Relaxed structures: P-3m1 MgI2(01-11) on R-3m RbSmSe2(10-14)

5 cells of MgI2(01-11) on 4 of RbSmSe2(10-14), with [10-1-1] along [3-2-1-1]; the film is strained by +3.2% and −3.8% in the plane and +0.5% along its normal. The learned potential PET-MAD placed the film on the substrate, for up to three pairs of terminations. DFT then relaxed up to 6 Å on each side of the interface, with the rest of the substrate held and the rest of the film rigid, and the same atoms of each slab alone.

The interface (60 I, 30 Mg, 24 Rb, 48 Se and 24 Sm atoms), relaxed in r2SCAN+rVV10:
186
Lattice="4.289 9.3315 0 -12.867 9.3315 0 0 0 50.4" pbc="T T F"
Se 0.001 2.338 7.311
Rb -10.718 8.867 7.337
Rb -6.429 8.867 7.337
Rb -2.14 8.867 7.337
Rb 2.149 8.867 7.337
Se -8.577 11.67 7.311
Se -4.288 11.67 7.311
Se 0.001 11.67 7.311
Sm -2.146 4.132 7.779
Se -4.29 6.13 7.755
Se -0.001 6.13 7.755
Sm -10.724 13.463 7.779
Sm -6.435 13.463 7.779
Sm -2.146 13.463 7.779
Se -8.579 15.461 7.755
Se -4.29 15.461 7.755
Se -2.146 4.208 10.525
Se -10.723 13.539 10.525
Se -6.434 13.539 10.525
Se -2.146 13.539 10.525
Rb -0.001 1.467 10.598
Sm -4.291 6.205 10.624
Sm -0.002 6.205 10.624
Rb -8.579 10.798 10.598
Rb -4.29 10.798 10.598
Rb -0.001 10.798 10.598
Sm -8.579 15.536 10.624
Sm -4.291 15.536 10.624
Se -10.725 8.131 10.837
Se -6.436 8.131 10.837
Se -2.147 8.131 10.837
Se 2.142 8.131 10.837
Se -4.289 6.077 13.519
Se 0 6.077 13.519
Se -8.578 15.408 13.519
Se -4.289 15.408 13.519
Rb -2.144 3.417 13.723
Sm -10.723 8.083 13.723
Sm -6.434 8.083 13.723
Sm -2.145 8.083 13.723
Sm 2.144 8.083 13.723
Rb -10.723 12.749 13.723
Rb -6.434 12.749 13.723
Rb -2.144 12.749 13.723
Se 0 0.758 13.928
Se -8.578 10.089 13.928
Se -4.289 10.089 13.928
Se 0 10.089 13.928
Se -10.723 8.048 16.667
Se -6.433 8.048 16.667
Se -2.145 8.048 16.667
Se 2.144 8.048 16.667
Sm 0 0.723 16.871
Rb -4.289 5.389 16.871
Rb 0 5.389 16.871
Sm -8.578 10.055 16.871
Sm -4.289 10.055 16.871
Sm 0 10.055 16.871
Rb -8.578 14.72 16.871
Rb -4.289 14.72 16.871
Se -2.144 2.729 17.076
Se -10.723 12.061 17.076
Se -6.434 12.061 17.076
Se -2.144 12.061 17.076
Se 0.003 0.635 19.791
Se -8.547 9.987 19.833
Se -4.296 9.987 19.825
Se -0.033 9.979 19.819
Rb -6.441 7.338 19.921
Sm -2.147 2.597 20.008
Rb 2.123 7.33 19.986
Sm -10.715 11.956 19.997
Sm -6.425 11.972 20.035
Sm -2.158 11.974 19.984
Rb -6.446 16.699 20.045
Se -0.017 4.628 20.119
Se -4.27 4.667 20.09
Rb -2.115 7.346 20.132
Se -8.543 13.963 20.181
Se -4.341 14.015 20.166
Se -2.179 12.067 22.844
Se -2.194 2.618 22.881
Sm -4.354 4.637 22.879
Se -10.705 11.921 22.859
Sm 0.045 4.563 22.971
Sm -8.707 14.009 23.035
Sm -4.207 14.177 23.022
Se -6.36 6.667 23.138
Se 2.064 6.545 23.209
Rb -4.237 9.32 23.249
Rb 4.186 9.327 23.199
Se -6.327 12.066 23.199
Rb -8.534 9.343 23.44
Se -6.625 16.012 23.374
Se -2.173 6.369 23.617
Rb -0.003 9.36 23.717
Mg -5.87 12.216 25.892
Mg -7.037 16.187 25.989
Mg -2.056 5.484 26.134
I 0.373 4.038 26.18
I -3.192 11.221 26.232
I -4.523 14.816 26.249
I -10.754 9.676 26.252
I -8.412 13.522 26.334
I 2.924 7.981 26.676
I -6.682 9.534 26.718
I -3.171 2.319 26.763
I -4.801 6.038 26.778
I -1.096 7.972 26.838
Mg -0.468 1.379 26.908
Mg -3.793 8.696 27.087
I -5.527 12.505 29.302
I -7.085 16.244 29.268
I -1.961 5.112 29.499
I -0.196 1.442 29.65
Mg -2.95 2.45 29.742
Mg 3.159 7.975 29.698
Mg -4.617 6.045 29.807
I -3.711 8.871 29.798
Mg -6.437 9.857 29.779
Mg -8.045 13.602 29.831
I 2.13 5.253 29.956
I -7.328 7.089 30.008
I -9.101 10.853 30.007
I -1.384 12.686 30.016
I 0.474 9.013 30.083
I -2.628 2.558 32.678
I -4.343 6.291 32.678
I 3.377 8.157 32.678
I -6.059 10.023 32.678
I -7.775 13.756 32.678
Mg 2.416 5.37 32.97
Mg -7.02 7.237 32.97
Mg 0.7 9.103 32.97
Mg -8.735 10.969 32.97
Mg -1.015 12.836 32.97
I -0.26 6.315 33.262
I -9.696 8.182 33.262
I -1.976 10.048 33.262
I -11.412 11.914 33.262
I -3.691 13.78 33.262
I -4.963 3.621 35.882
I -6.679 7.353 35.882
I 1.041 9.22 35.882
I -8.395 11.086 35.882
I -10.11 14.819 35.882
Mg 0.08 6.433 36.174
Mg -9.355 8.299 36.174
Mg -1.635 10.165 36.174
Mg -11.071 12.032 36.174
Mg -3.351 13.898 36.174
I -0.88 3.645 36.465
I -2.596 7.378 36.465
I -12.031 9.244 36.465
I -4.311 11.11 36.465
I -6.027 14.843 36.465
I 0.4 6.556 39.092
I -9.036 8.422 39.092
I -1.315 10.289 39.092
I -10.751 12.155 39.092
I -3.031 14.021 39.092
Mg -0.563 3.818 39.376
Mg -2.278 7.55 39.376
Mg -11.714 9.417 39.376
Mg -3.994 11.283 39.376
Mg -5.71 15.015 39.376
I -3.291 4.787 39.531
I -5.007 8.519 39.531
I 2.713 10.385 39.531
I -6.722 12.252 39.531
I -8.438 15.984 39.531
I -0.324 3.933 42.28
I -2.039 7.666 42.28
I -11.475 9.532 42.28
I -3.755 11.398 42.28
I -5.47 15.131 42.28
Mg -1.395 1.121 42.355
Mg -3.111 4.854 42.355
Mg -4.827 8.587 42.355
Mg -6.542 12.319 42.355
Mg -8.258 16.052 42.355
I -5.513 6 43.171
I 2.207 7.866 43.171
I -7.229 9.732 43.171
I 0.491 11.599 43.171
I -8.944 13.465 43.171

The strained slab of P-3m1 MgI2(01-11) alone (60 I and 30 Mg atoms), relaxed in r2SCAN+rVV10:
90
Lattice="4.289 9.3315 0 -12.867 9.3315 0 0 0 30.24" pbc="T T F"
I 0.286 3.922 6.514
I -1.43 7.655 6.52
I -10.865 9.52 6.524
I -3.145 11.387 6.518
I -4.862 15.12 6.522
Mg -0.398 1.333 7.34
Mg -2.116 5.068 7.338
Mg -3.831 8.8 7.337
Mg -5.546 12.532 7.341
Mg -7.262 16.266 7.339
I -4.901 5.992 7.418
I 2.819 7.855 7.418
I -6.617 9.722 7.417
I 1.105 11.589 7.417
I -8.332 13.456 7.417
I -0.201 1.402 10.165
I -1.919 5.135 10.164
I -3.633 8.866 10.161
I -5.351 12.6 10.167
I -7.067 16.334 10.164
Mg -2.929 2.37 10.314
Mg -4.646 6.103 10.315
Mg 3.073 7.971 10.315
Mg -6.361 9.835 10.314
Mg -8.078 13.57 10.315
I 2.113 5.233 10.61
I -7.323 7.097 10.61
I 0.396 8.964 10.61
I -9.036 10.831 10.61
I -1.316 12.695 10.61
I -2.623 2.545 13.233
I -4.339 6.277 13.233
I 3.381 8.143 13.233
I -6.055 10.01 13.233
I -7.77 13.742 13.233
Mg 2.42 5.357 13.525
Mg -7.015 7.223 13.525
Mg 0.705 9.089 13.525
Mg -8.731 10.956 13.525
Mg -1.011 12.822 13.525
I -0.256 6.302 13.817
I -9.692 8.168 13.817
I -1.971 10.034 13.817
I -11.407 11.9 13.817
I -3.687 13.767 13.817
I -4.959 3.607 16.436
I -6.675 7.34 16.436
I 1.046 9.206 16.436
I -8.39 11.072 16.436
I -10.106 14.805 16.436
Mg 0.085 6.419 16.729
Mg -9.351 8.285 16.729
Mg -1.631 10.152 16.729
Mg -11.066 12.018 16.729
Mg -3.346 13.884 16.729
I -0.876 3.631 17.02
I -2.591 7.364 17.02
I -12.027 9.23 17.02
I -4.307 11.097 17.02
I -6.022 14.829 17.02
I 0.405 6.543 19.647
I -9.031 8.409 19.647
I -1.311 10.275 19.647
I -10.747 12.141 19.647
I -3.026 14.008 19.647
Mg -0.559 3.804 19.931
Mg -2.274 7.537 19.931
Mg -11.71 9.403 19.931
Mg -3.99 11.269 19.931
Mg -5.705 15.002 19.931
I -3.287 4.773 20.086
I -5.002 8.505 20.086
I 2.718 10.372 20.086
I -6.718 12.238 20.086
I -8.433 15.971 20.086
I -0.319 3.92 22.835
I -2.035 7.652 22.835
I -11.47 9.518 22.835
I -3.75 11.385 22.835
I -5.466 15.117 22.835
Mg -1.391 1.108 22.91
Mg -3.106 4.84 22.91
Mg -4.822 8.573 22.91
Mg -6.538 12.305 22.91
Mg -8.253 16.038 22.91
I -5.509 5.986 23.726
I 2.212 7.852 23.726
I -7.224 9.719 23.726
I 0.496 11.585 23.726
I -8.94 13.451 23.726
